Relaxed structures from a DFT study of these cases:
- the reaction OctSH → C8H17S* + H* (by S-H scission, opening one of the surface's Si-O bonds; OctSH = 1-octanethiol) on amorphous SiO2 with 4.1 OH per nm²
- the reaction OH* + OctSH → C8H17S* + H2O (OctSH = 1-octanethiol) on amorphous SiO2 with 4.1 OH per nm²
- 1-octanethiol adsorbed on amorphous SiO2 with 4.1 OH per nm²

They can include metastable forms and reference structures, such as a clean host or a free molecule. Learned potentials proposed many of the starting structures, and made any amorphous part.

A slab (C8H42O120SSi58), relaxed in r2SCAN+rVV10 with the first 68 atoms held:
229
Lattice="16.9037 0 0 -0.0083 17.1644 0 0 0 32.5" pbc="T T F"
H 10.616 1.342 6
H 2.16 9.924 6
H 2.668 0.668 6.221
H 15.612 7.37 6.189
H 7.798 8.538 6.236
H 11.116 9.25 6.221
H 7.156 15.952 6.189
H 16.246 17.12 6.236
O 8.445 7.943 6.618
O 16.893 16.526 6.618
O 2.127 1.013 6.933
O 10.575 9.595 6.933
O 16.772 5.327 7.092
O 8.316 13.909 7.092
H 2.018 3.974 7.212
H 10.465 12.556 7.212
Si 10.798 1.414 7.449
Si 15.903 6.655 7.436
Si 2.342 9.997 7.449
Si 7.447 15.237 7.436
O 12.301 2.023 7.744
Si 9.534 8.569 7.654
O 3.845 10.606 7.744
Si 1.078 17.151 7.654
H 5.013 0.811 7.884
H 13.46 9.394 7.884
Si 1.007 4.649 8.027
Si 9.455 13.231 8.027
O 9.667 2.399 8.086
O 14.518 6.223 8.148
O 2.218 8.501 8.092
O 1.211 10.981 8.086
O 6.062 14.805 8.148
O 10.665 17.083 8.092
O 10.306 7.273 8.21
O 1.85 15.855 8.21
O 16.693 7.598 8.481
O 8.237 16.18 8.481
O 14.925 2.126 8.704
O 6.469 10.708 8.704
O 0.374 0.865 8.784
O 1.732 5.892 8.81
O 8.822 9.447 8.784
O 10.179 14.474 8.81
O 10.386 4.781 8.875
O 1.93 13.363 8.875
Si 13.327 1.973 9
O 0.263 3.551 8.951
Si 1.32 7.47 8.968
Si 4.871 10.555 9
O 8.71 12.133 8.951
Si 9.767 16.052 8.968
Si 16.445 2.143 9.301
Si 9.608 3.452 9.312
Si 10.824 6.255 9.346
Si 7.989 10.725 9.301
Si 1.152 12.034 9.312
Si 2.368 14.837 9.346
O 13.062 0.506 9.647
O 4.606 9.089 9.647
O 8.096 3.811 9.835
O 16.543 12.393 9.835
O 12.956 3.131 10.101
O 4.5 11.713 10.101
O 10.35 2.717 10.562
O 1.894 11.3 10.562
O 10.039 6.651 10.685
O 1.583 15.233 10.685
Si 5.178 0.867 9.33
Si 13.627 9.447 9.33
O 6.312 1.989 9.461
O 14.767 10.566 9.453
O 12.415 6.215 9.66
Si 14.006 6.521 9.672
O 3.959 14.796 9.662
Si 5.549 15.107 9.669
O 14.193 8.087 9.989
O 5.736 16.671 9.99
O 3.827 1.233 10.154
O 12.283 9.824 10.159
O 1.257 7.874 10.536
O 9.698 16.454 10.536
Si 7.003 2.895 10.574
Si 15.45 11.474 10.568
O 14.903 5.773 10.812
O 6.445 14.355 10.807
O 16.495 1.972 10.902
O 8.038 10.559 10.902
Si 13.201 0.091 11.212
Si 4.748 8.679 11.215
O 5.818 3.752 11.283
O 14.267 12.335 11.273
O 6.165 7.99 11.496
O 14.605 16.552 11.487
O 7.91 1.987 11.578
O 2.107 2.527 11.55
O 16.355 10.568 11.576
O 10.56 11.106 11.555
Si 3.265 1.404 11.664
Si 13.173 2.995 11.707
O 3.532 7.759 11.716
Si 11.721 9.98 11.672
Si 4.722 11.584 11.701
O 11.975 16.332 11.709
O 0.155 4.366 11.784
O 8.608 12.954 11.778
Si 9.468 2.363 11.912
Si 0.557 2.788 11.924
Si 1.009 10.944 11.909
Si 9.012 11.374 11.917
O 14.652 3.508 12.027
Si 15.521 4.866 12.014
Si 1.963 8.1 11.967
O 6.201 12.094 12.029
Si 7.071 13.452 12.004
Si 10.409 16.681 11.964
O 13.12 1.438 12.097
Si 10.063 7.347 12.142
O 4.667 10.029 12.105
Si 1.598 15.931 12.14
O 11.185 8.536 12.216
O 2.722 17.124 12.229
O 8.633 8.037 12.371
O 0.167 16.608 12.372
O 10.192 1.048 12.49
O 1.739 9.634 12.492
O 4.438 2 12.651
O 12.184 3.758 12.735
O 12.891 10.586 12.655
Si 13.638 12.038 12.742
O 3.734 12.361 12.72
Si 5.188 3.457 12.754
O 9.377 3.673 12.846
Si 7.101 7.859 12.807
O 0.922 12.259 12.839
Si 15.532 16.443 12.805
O 1.428 7.175 13.172
O 9.872 15.754 13.169
O 10.224 6.187 13.267
O 6.809 6.362 13.343
O 12.591 13.131 13.344
O 1.771 14.775 13.272
O 0.38 2.206 13.414
O 4.146 4.549 13.358
O 8.819 10.807 13.408
O 15.241 14.95 13.359
O 15.416 5.428 13.526
O 6.956 14.021 13.515
O 6.491 3.629 13.722
O 14.938 12.215 13.713
O 15.245 0.494 13.852
O 6.811 9.066 13.879
Si 1.225 13.396 13.949
Si 9.693 4.811 13.956
Si 12.217 3.667 14.389
Si 6.855 5.097 14.364
Si 3.759 12.26 14.369
Si 15.292 13.679 14.367
Si 16.17 1.705 14.483
H 4.582 10.179 14.467
Si 7.717 10.308 14.473
H 13.102 1.62 14.633
O 3.485 6.724 14.747
Si 1.935 7.244 14.73
Si 10.374 15.828 14.727
H 3.589 0.639 14.767
O 15.245 2.989 14.795
Si 4.119 5.253 14.849
O 3.867 10.706 14.847
O 6.784 11.586 14.799
Si 12.556 13.823 14.834
O 11.917 15.29 14.756
O 12.312 2.116 14.878
O 10.816 4.228 14.938
Si 14.956 4.602 14.878
O 8.376 5.042 14.883
O 2.359 12.815 14.926
Si 6.493 13.197 14.863
O 16.817 13.621 14.881
O 13.343 4.65 14.958
O 4.878 13.249 14.955
H 10.873 0.839 15.144
H 2.407 9.426 15.119
O 10.257 0.124 15.369
O 5.65 5.356 15.42
O 1.81 8.707 15.374
O 14.078 13.91 15.423
O 1.059 6.21 15.629
O 9.489 14.794 15.624
O 16.861 1.141 15.818
O 8.554 9.814 15.764
O 11.576 12.979 15.831
H 0.923 1.06 15.874
S 3.19 1.176 15.932
O 3.165 4.417 15.862
H 1.574 5.444 15.938
H 11.683 12.033 15.95
H 10.002 14.025 15.923
H 3.313 3.462 15.972
H 7.936 14.373 16.05
H 16.393 5.784 16.063
H 3.288 15.397 16.139
O 15.562 5.284 16.184
O 7.092 13.89 16.171
H 8.063 9.542 16.544
H 5.072 17.122 16.752
H 5.433 9.427 16.891
C 4.038 0.023 17.068
C 3.378 15.817 17.146
H 3.082 13.215 17.205
H 5.186 14.738 17.538
H 2.361 15.917 17.539
H 3.41 10.804 17.648
H 6.533 10.552 17.701
C 5.917 9.66 17.845
H 5.353 12.405 17.828
H 4.019 0.53 18.035
C 4.205 14.863 18.004
H 6.57 8.822 18.107
C 3.546 13.492 18.155
C 3.893 11.017 18.61
C 4.532 12.4 18.553
C 4.871 9.889 18.934
H 2.729 13.547 18.884
H 4.382 15.304 18.991
H 4.311 8.962 19.086
H 3.094 11.021 19.358
H 4.985 12.636 19.524
H 5.376 10.105 19.881

A slab (C8H42O120SSi58), relaxed in r2SCAN+rVV10 with the first 68 atoms held:
229
Lattice="16.9037 0 0 -0.0083 17.1644 0 0 0 32.5" pbc="T T F"
H 10.616 1.342 6
H 2.16 9.924 6
H 2.668 0.668 6.221
H 15.612 7.37 6.189
H 7.798 8.538 6.236
H 11.116 9.25 6.221
H 7.156 15.952 6.189
H 16.246 17.12 6.236
O 8.445 7.943 6.618
O 16.893 16.526 6.618
O 2.127 1.013 6.933
O 10.575 9.595 6.933
O 16.772 5.327 7.092
O 8.316 13.909 7.092
H 2.018 3.974 7.212
H 10.465 12.556 7.212
Si 10.798 1.414 7.449
Si 15.903 6.655 7.436
Si 2.342 9.997 7.449
Si 7.447 15.237 7.436
O 12.301 2.023 7.744
Si 9.534 8.569 7.654
O 3.845 10.606 7.744
Si 1.078 17.151 7.654
H 5.013 0.811 7.884
H 13.46 9.394 7.884
Si 1.007 4.649 8.027
Si 9.455 13.231 8.027
O 9.667 2.399 8.086
O 14.518 6.223 8.148
O 2.218 8.501 8.092
O 1.211 10.981 8.086
O 6.062 14.805 8.148
O 10.665 17.083 8.092
O 10.306 7.273 8.21
O 1.85 15.855 8.21
O 16.693 7.598 8.481
O 8.237 16.18 8.481
O 14.925 2.126 8.704
O 6.469 10.708 8.704
O 0.374 0.865 8.784
O 1.732 5.892 8.81
O 8.822 9.447 8.784
O 10.179 14.474 8.81
O 10.386 4.781 8.875
O 1.93 13.363 8.875
Si 13.327 1.973 9
O 0.263 3.551 8.951
Si 1.32 7.47 8.968
Si 4.871 10.555 9
O 8.71 12.133 8.951
Si 9.767 16.052 8.968
Si 16.445 2.143 9.301
Si 9.608 3.452 9.312
Si 10.824 6.255 9.346
Si 7.989 10.725 9.301
Si 1.152 12.034 9.312
Si 2.368 14.837 9.346
O 13.062 0.506 9.647
O 4.606 9.089 9.647
O 8.096 3.811 9.835
O 16.543 12.393 9.835
O 12.956 3.131 10.101
O 4.5 11.713 10.101
O 10.35 2.717 10.562
O 1.894 11.3 10.562
O 10.039 6.651 10.685
O 1.583 15.233 10.685
Si 5.161 0.873 9.331
Si 13.623 9.448 9.33
O 6.287 2.003 9.472
O 14.759 10.57 9.455
O 12.416 6.214 9.662
Si 14.006 6.524 9.669
O 3.959 14.795 9.659
Si 5.547 15.113 9.668
O 14.193 8.088 9.989
O 5.729 16.678 9.988
O 3.8 1.231 10.14
O 12.277 9.818 10.157
O 1.255 7.873 10.536
O 9.704 16.454 10.536
Si 6.996 2.907 10.575
Si 15.45 11.475 10.568
O 14.913 5.771 10.799
O 6.448 14.361 10.803
O 16.497 1.973 10.904
O 8.038 10.56 10.902
Si 13.204 0.096 11.214
Si 4.746 8.68 11.215
O 5.836 3.793 11.286
O 14.269 12.337 11.277
O 6.161 7.99 11.501
O 14.61 16.56 11.489
O 7.904 1.989 11.573
O 2.107 2.51 11.598
O 16.356 10.565 11.573
O 10.559 11.11 11.552
Si 3.276 1.389 11.671
Si 13.173 3.002 11.705
O 3.53 7.759 11.714
Si 11.714 9.979 11.67
Si 4.721 11.585 11.702
O 11.979 16.343 11.718
O 0.157 4.357 11.809
O 8.606 12.956 11.78
Si 9.461 2.365 11.909
Si 0.556 2.775 11.941
Si 1.009 10.941 11.908
Si 9.011 11.376 11.916
O 14.653 3.515 12.022
Si 15.524 4.87 12.005
Si 1.961 8.097 11.967
O 6.2 12.098 12.025
Si 7.068 13.457 12.001
Si 10.409 16.686 11.965
O 13.128 1.445 12.105
Si 10.055 7.346 12.142
O 4.665 10.03 12.104
Si 1.612 15.925 12.143
O 11.175 8.538 12.217
O 2.738 17.104 12.208
O 8.624 8.029 12.375
O 0.177 16.605 12.376
O 10.19 1.052 12.49
O 1.737 9.63 12.492
O 4.482 1.995 12.6
Si 5.194 3.457 12.744
O 12.186 3.771 12.73
O 12.888 10.582 12.651
Si 13.636 12.032 12.743
O 3.734 12.359 12.725
O 9.374 3.675 12.845
Si 7.092 7.86 12.815
O 0.919 12.251 12.844
Si 15.546 16.426 12.798
O 1.424 7.17 13.17
O 9.874 15.758 13.17
O 10.218 6.187 13.267
O 12.589 13.127 13.345
O 1.77 14.764 13.27
O 15.247 14.933 13.342
O 0.342 2.194 13.432
O 4.137 4.528 13.361
O 6.788 6.371 13.364
O 8.823 10.803 13.407
O 15.391 5.456 13.509
O 6.952 14.028 13.511
O 6.492 3.63 13.722
O 14.934 12.204 13.719
O 15.258 0.461 13.871
O 6.81 9.073 13.882
Si 9.675 4.815 13.956
Si 1.229 13.389 13.952
Si 12.201 3.688 14.383
Si 6.837 5.096 14.373
Si 3.761 12.257 14.374
Si 15.295 13.67 14.363
H 13.017 1.605 14.484
Si 16.101 1.732 14.472
H 4.58 10.175 14.457
Si 7.716 10.315 14.473
O 3.479 6.705 14.745
Si 1.932 7.229 14.729
Si 10.376 15.83 14.728
O 15.179 3.018 14.759
O 3.873 10.702 14.85
O 6.785 11.595 14.788
Si 12.558 13.825 14.831
O 11.921 15.293 14.755
O 12.308 2.135 14.868
O 10.8 4.235 14.94
Si 14.921 4.639 14.856
O 8.362 5.047 14.885
Si 4.099 5.225 14.854
O 2.358 12.806 14.932
Si 6.491 13.205 14.86
O 16.818 13.617 14.882
O 13.311 4.693 14.958
O 4.877 13.25 14.959
H 10.859 0.849 15.139
H 2.398 9.409 15.13
O 10.26 0.124 15.374
O 5.629 5.333 15.431
O 1.803 8.687 15.381
O 14.081 13.918 15.417
S 3.248 1.237 15.578
O 1.058 6.184 15.621
O 9.495 14.796 15.627
O 8.548 9.83 15.771
O 11.58 12.983 15.833
O 16.778 1.243 15.868
H 3.223 3.412 15.903
O 3.132 4.393 15.857
H 1.59 5.418 15.908
H 11.647 12.028 15.905
H 10.01 14.026 15.922
H 1.987 1.096 16.027
H 16.406 5.762 16.045
H 7.945 14.374 16.041
H 3.313 15.558 16.049
O 15.568 5.267 16.17
O 7.101 13.89 16.166
H 5.108 0.128 16.489
H 16.536 1.746 16.648
H 8.052 9.622 16.568
C 4.083 0.23 16.853
H 5.533 9.696 16.972
C 3.431 16.029 17.03
H 3.163 13.432 17.177
H 2.423 16.153 17.442
H 5.244 14.972 17.454
H 3.502 11.057 17.67
H 4.116 0.786 17.791
H 6.63 10.816 17.79
C 6.004 9.931 17.931
H 5.437 12.673 17.882
C 4.265 15.114 17.921
C 3.61 13.749 18.123
H 6.648 9.091 18.211
C 3.961 11.287 18.64
C 4.591 12.674 18.577
H 2.781 13.829 18.836
H 4.447 15.593 18.891
C 4.94 10.171 19
H 4.383 9.243 19.157
H 3.143 11.296 19.368
H 5.007 12.934 19.559
H 5.427 10.405 19.953

A slab (C8H42O120SSi58), relaxed in r2SCAN+rVV10 with the first 68 atoms held:
229
Lattice="16.9037 0 0 -0.0083 17.1644 0 0 0 32.5" pbc="T T F"
H 10.616 1.342 6
H 2.16 9.924 6
H 2.668 0.668 6.221
H 15.612 7.37 6.189
H 7.798 8.538 6.236
H 11.116 9.25 6.221
H 7.156 15.952 6.189
H 16.246 17.12 6.236
O 8.445 7.943 6.618
O 16.893 16.526 6.618
O 2.127 1.013 6.933
O 10.575 9.595 6.933
O 16.772 5.327 7.092
O 8.316 13.909 7.092
H 2.018 3.974 7.212
H 10.465 12.556 7.212
Si 10.798 1.414 7.449
Si 15.903 6.655 7.436
Si 2.342 9.997 7.449
Si 7.447 15.237 7.436
O 12.301 2.023 7.744
Si 9.534 8.569 7.654
O 3.845 10.606 7.744
Si 1.078 17.151 7.654
H 5.013 0.811 7.884
H 13.46 9.394 7.884
Si 1.007 4.649 8.027
Si 9.455 13.231 8.027
O 9.667 2.399 8.086
O 14.518 6.223 8.148
O 2.218 8.501 8.092
O 1.211 10.981 8.086
O 6.062 14.805 8.148
O 10.665 17.083 8.092
O 10.306 7.273 8.21
O 1.85 15.855 8.21
O 16.693 7.598 8.481
O 8.237 16.18 8.481
O 14.925 2.126 8.704
O 6.469 10.708 8.704
O 0.374 0.865 8.784
O 1.732 5.892 8.81
O 8.822 9.447 8.784
O 10.179 14.474 8.81
O 10.386 4.781 8.875
O 1.93 13.363 8.875
Si 13.327 1.973 9
O 0.263 3.551 8.951
Si 1.32 7.47 8.968
Si 4.871 10.555 9
O 8.71 12.133 8.951
Si 9.767 16.052 8.968
Si 16.445 2.143 9.301
Si 9.608 3.452 9.312
Si 10.824 6.255 9.346
Si 7.989 10.725 9.301
Si 1.152 12.034 9.312
Si 2.368 14.837 9.346
O 13.062 0.506 9.647
O 4.606 9.089 9.647
O 8.096 3.811 9.835
O 16.543 12.393 9.835
O 12.956 3.131 10.101
O 4.5 11.713 10.101
O 10.35 2.717 10.562
O 1.894 11.3 10.562
O 10.039 6.651 10.685
O 1.583 15.233 10.685
Si 5.173 0.868 9.331
Si 13.626 9.448 9.328
O 6.309 1.991 9.46
O 14.764 10.568 9.451
O 12.415 6.214 9.661
Si 14.006 6.523 9.67
O 3.959 14.797 9.659
Si 5.548 15.108 9.669
O 14.192 8.088 9.989
O 5.736 16.672 9.989
O 3.828 1.238 10.162
O 12.281 9.824 10.154
O 1.258 7.867 10.537
O 9.703 16.455 10.536
Si 7.002 2.895 10.572
Si 15.451 11.473 10.567
O 14.906 5.771 10.805
O 6.442 14.356 10.808
O 16.492 1.974 10.903
O 8.037 10.561 10.903
Si 13.206 0.096 11.214
Si 4.748 8.681 11.215
O 5.822 3.755 11.286
O 14.269 12.335 11.272
O 6.166 7.995 11.5
O 10.56 11.114 11.545
O 14.61 16.561 11.497
O 7.909 1.986 11.577
O 2.108 2.514 11.576
O 16.357 10.562 11.57
Si 3.27 1.39 11.678
Si 13.172 3.004 11.706
O 3.537 7.754 11.715
Si 11.718 9.986 11.666
Si 4.717 11.587 11.704
O 11.979 16.342 11.716
O 0.158 4.364 11.781
O 8.603 12.959 11.776
Si 9.467 2.363 11.91
Si 0.556 2.784 11.928
Si 1.01 10.936 11.909
Si 9.013 11.381 11.912
O 14.648 3.521 12.043
Si 15.528 4.873 12.01
Si 1.966 8.092 11.966
O 6.196 12.097 12.037
Si 7.066 13.456 12.009
Si 10.41 16.684 11.966
O 13.131 1.445 12.101
Si 10.062 7.352 12.138
O 4.663 10.03 12.104
Si 1.601 15.921 12.143
O 11.18 8.543 12.212
O 2.728 17.107 12.219
O 8.631 8.035 12.376
O 0.173 16.609 12.379
O 10.194 1.051 12.491
O 1.739 9.623 12.488
O 12.888 10.587 12.65
O 4.452 1.99 12.654
O 12.172 3.762 12.724
Si 13.637 12.038 12.739
O 3.725 12.356 12.724
Si 5.195 3.444 12.754
O 9.372 3.675 12.844
Si 7.099 7.869 12.813
Si 15.542 16.44 12.811
O 0.918 12.233 12.859
O 1.438 7.163 13.172
O 9.874 15.759 13.172
O 10.229 6.193 13.263
O 12.587 13.13 13.34
O 1.754 14.746 13.251
O 0.353 2.214 13.418
O 4.149 4.529 13.371
O 6.797 6.376 13.359
O 8.828 10.812 13.404
O 15.24 14.95 13.365
O 15.434 5.454 13.517
O 6.959 14.028 13.519
O 6.502 3.631 13.719
O 14.935 12.214 13.712
O 15.262 0.486 13.873
Si 9.696 4.816 13.944
O 6.815 9.079 13.882
Si 1.224 13.381 13.959
Si 12.219 3.676 14.382
Si 6.857 5.1 14.362
H 4.566 10.175 14.438
Si 3.755 12.259 14.376
Si 15.29 13.675 14.371
H 13.047 1.596 14.475
Si 16.141 1.73 14.485
Si 7.725 10.323 14.471
Si 1.938 7.237 14.73
Si 10.379 15.837 14.729
H 3.503 16.223 14.667
O 12.325 2.118 14.845
O 15.256 3.032 14.817
O 3.48 6.693 14.763
O 3.87 10.703 14.848
O 6.808 11.603 14.814
Si 12.552 13.821 14.831
O 11.92 15.291 14.755
O 10.818 4.24 14.931
Si 14.949 4.644 14.868
O 13.338 4.685 14.915
O 8.381 5.052 14.877
Si 4.124 5.23 14.858
O 2.359 12.815 14.941
O 4.88 13.243 14.95
Si 6.492 13.214 14.874
O 16.813 13.614 14.887
H 5.641 0.452 15.137
H 10.914 0.842 15.142
H 2.421 9.421 15.131
H 3.449 1.506 15.284
O 10.282 0.139 15.362
O 5.654 5.34 15.429
O 1.821 8.698 15.37
O 14.072 13.906 15.423
H 1.977 16.689 15.439
O 1.052 6.209 15.63
O 9.487 14.821 15.637
C 3.052 16.581 15.594
O 16.842 1.14 15.819
H 7.796 1.657 15.82
O 8.574 9.816 15.753
O 11.565 12.979 15.823
O 3.171 4.383 15.877
H 11.64 12.026 15.905
H 9.989 14.042 15.93
C 3.703 0.729 16.021
H 1.561 5.451 15.957
C 5.218 0.615 16.136
H 3.386 3.466 16.076
H 16.372 5.826 16.066
H 7.913 14.41 16.063
H 5.62 2.734 16.238
O 15.543 5.323 16.182
O 7.077 13.916 16.18
H 3.212 15.809 16.35
H 0.11 1.743 16.543
H 8.107 9.508 16.531
H 9.956 2.546 16.601
H 5.454 16.881 16.716
C 7.399 1.7 16.841
C 5.882 1.819 16.786
H 3.284 1.049 16.984
H 7.806 3.794 17.133
H 7.67 0.744 17.305
C 9.591 2.695 17.618
C 8.072 2.838 17.597
H 10.053 4.798 17.628
H 5.486 1.947 17.802
H 9.868 1.794 18.177
S 12.101 3.813 18.188
C 10.282 3.906 18.216
H 7.686 2.878 18.623
H 12.205 2.681 18.905
H 9.949 4.093 19.239

A slab (H24O120Si58), relaxed in r2SCAN+rVV10 with the first 68 atoms held:
202
Lattice="16.9037 0 0 -0.0083 17.1644 0 0 0 32.5" pbc="T T F"
H 10.616 1.342 6
H 2.16 9.924 6
H 2.668 0.668 6.221
H 15.612 7.37 6.189
H 7.798 8.538 6.236
H 11.116 9.25 6.221
H 7.156 15.953 6.189
H 16.245 17.12 6.236
O 8.445 7.943 6.618
O 16.893 16.526 6.618
O 2.127 1.013 6.933
O 10.575 9.595 6.933
O 16.772 5.327 7.092
O 8.316 13.909 7.092
H 2.018 3.974 7.212
H 10.465 12.556 7.212
Si 10.798 1.415 7.449
Si 15.903 6.655 7.436
Si 2.342 9.997 7.449
Si 7.447 15.237 7.436
O 12.301 2.023 7.744
Si 9.534 8.569 7.654
O 3.845 10.605 7.744
Si 1.078 17.151 7.654
H 5.013 0.811 7.884
H 13.461 9.393 7.884
Si 1.007 4.649 8.027
Si 9.455 13.231 8.027
O 9.667 2.399 8.086
O 14.518 6.223 8.148
O 2.218 8.501 8.092
O 1.211 10.981 8.086
O 6.062 14.805 8.148
O 10.665 17.083 8.092
O 10.306 7.273 8.21
O 1.85 15.855 8.21
O 16.693 7.598 8.481
O 8.237 16.18 8.481
O 14.925 2.126 8.704
O 6.469 10.708 8.704
O 0.375 0.865 8.784
O 1.732 5.891 8.81
O 8.822 9.447 8.784
O 10.179 14.474 8.81
O 10.386 4.781 8.875
O 1.93 13.363 8.875
Si 13.327 1.973 9.001
O 0.263 3.551 8.951
Si 1.32 7.47 8.968
Si 4.871 10.555 9.001
O 8.71 12.133 8.951
Si 9.767 16.052 8.968
Si 16.445 2.143 9.301
Si 9.608 3.451 9.312
Si 10.825 6.255 9.347
Si 7.989 10.725 9.301
Si 1.152 12.034 9.312
Si 2.369 14.837 9.347
O 13.062 0.506 9.647
O 4.605 9.089 9.647
O 8.096 3.811 9.835
O 16.543 12.393 9.835
O 12.956 3.131 10.101
O 4.5 11.713 10.101
O 10.351 2.717 10.562
O 1.894 11.3 10.562
O 10.039 6.651 10.685
O 1.583 15.233 10.685
Si 5.178 0.865 9.329
Si 13.624 9.448 9.329
O 6.315 1.986 9.454
O 14.761 10.569 9.454
O 12.415 6.214 9.66
Si 14.005 6.525 9.669
O 3.959 14.797 9.66
Si 5.55 15.105 9.67
O 14.194 8.089 9.988
O 5.739 16.67 9.988
O 3.832 1.235 10.157
O 12.278 9.817 10.157
O 1.255 7.872 10.536
O 9.703 16.455 10.536
Si 7.003 2.892 10.568
Si 15.45 11.475 10.568
O 14.901 5.773 10.809
O 6.444 14.354 10.81
O 16.493 1.977 10.902
O 8.037 10.559 10.902
Si 13.203 0.098 11.216
Si 4.746 8.68 11.215
O 5.819 3.754 11.272
O 14.266 12.337 11.273
O 2.112 2.527 11.548
O 6.161 7.988 11.502
O 10.559 11.109 11.549
O 14.61 16.573 11.504
O 7.908 1.985 11.574
O 16.356 10.567 11.573
Si 3.268 1.397 11.669
Si 13.173 3.004 11.704
O 3.531 7.757 11.715
Si 11.716 9.98 11.67
Si 4.716 11.585 11.705
O 11.979 16.34 11.715
O 0.157 4.374 11.776
O 8.604 12.954 11.778
Si 9.466 2.362 11.91
Si 0.564 2.796 11.912
Si 1.009 10.945 11.91
Si 9.011 11.377 11.914
O 14.652 3.515 12.034
Si 15.523 4.872 12.01
Si 1.962 8.1 11.966
O 6.196 12.094 12.034
Si 7.066 13.452 12.012
Si 10.41 16.682 11.966
O 13.122 1.447 12.104
Si 10.058 7.345 12.143
O 4.665 10.028 12.104
Si 1.602 15.926 12.143
O 11.177 8.538 12.218
O 2.721 17.12 12.218
O 8.626 8.027 12.375
O 0.17 16.608 12.377
O 10.194 1.05 12.49
O 1.737 9.631 12.489
O 12.888 10.585 12.65
O 4.439 2.002 12.651
Si 5.187 3.454 12.739
O 12.18 3.771 12.724
Si 13.634 12.037 12.74
O 3.725 12.352 12.726
O 9.374 3.671 12.846
Si 7.094 7.862 12.814
O 0.917 12.254 12.846
Si 15.542 16.445 12.817
O 1.427 7.173 13.17
O 9.873 15.756 13.17
O 4.138 4.546 13.341
O 10.219 6.185 13.268
O 12.586 13.129 13.342
O 1.765 14.766 13.267
O 0.377 2.224 13.403
O 6.788 6.372 13.365
O 8.823 10.804 13.404
O 15.234 14.955 13.367
O 15.419 5.44 13.521
O 6.96 14.017 13.524
O 6.486 3.632 13.711
O 14.934 12.215 13.712
O 15.274 0.489 13.888
O 6.815 9.07 13.884
Si 9.683 4.81 13.956
Si 1.227 13.391 13.956
Si 12.21 3.675 14.376
Si 6.842 5.094 14.366
Si 3.753 12.256 14.379
Si 15.289 13.677 14.368
H 13.037 1.597 14.475
Si 16.179 1.737 14.472
H 4.586 10.182 14.488
Si 7.721 10.315 14.472
Si 1.925 7.248 14.73
Si 10.372 15.831 14.73
O 15.248 3.01 14.804
Si 4.103 5.237 14.831
O 3.469 6.707 14.759
O 6.789 11.585 14.807
Si 12.55 13.821 14.833
O 11.916 15.29 14.756
O 12.321 2.121 14.855
O 10.811 4.23 14.936
Si 14.946 4.623 14.872
O 13.334 4.662 14.946
O 8.365 5.039 14.882
O 3.86 10.7 14.855
O 2.354 12.812 14.937
Si 6.49 13.2 14.876
O 16.812 13.623 14.881
O 4.878 13.238 14.952
H 10.871 0.846 15.13
H 2.418 9.427 15.134
O 10.263 0.129 15.367
O 5.626 5.326 15.422
O 1.809 8.71 15.368
O 14.072 13.908 15.422
O 1.038 6.221 15.629
O 9.484 14.806 15.629
O 0.126 1.247 15.759
O 3.122 4.39 15.825
O 8.57 9.819 15.758
O 11.568 12.977 15.827
H 3.194 3.436 15.894
H 1.543 5.446 15.923
H 11.661 12.028 15.929
H 9.989 14.031 15.926
H 16.371 5.806 16.071
H 7.916 14.388 16.069
O 15.541 5.302 16.185
O 7.089 13.879 16.186
H 16.571 1.055 16.578
H 8.11 9.623 16.575
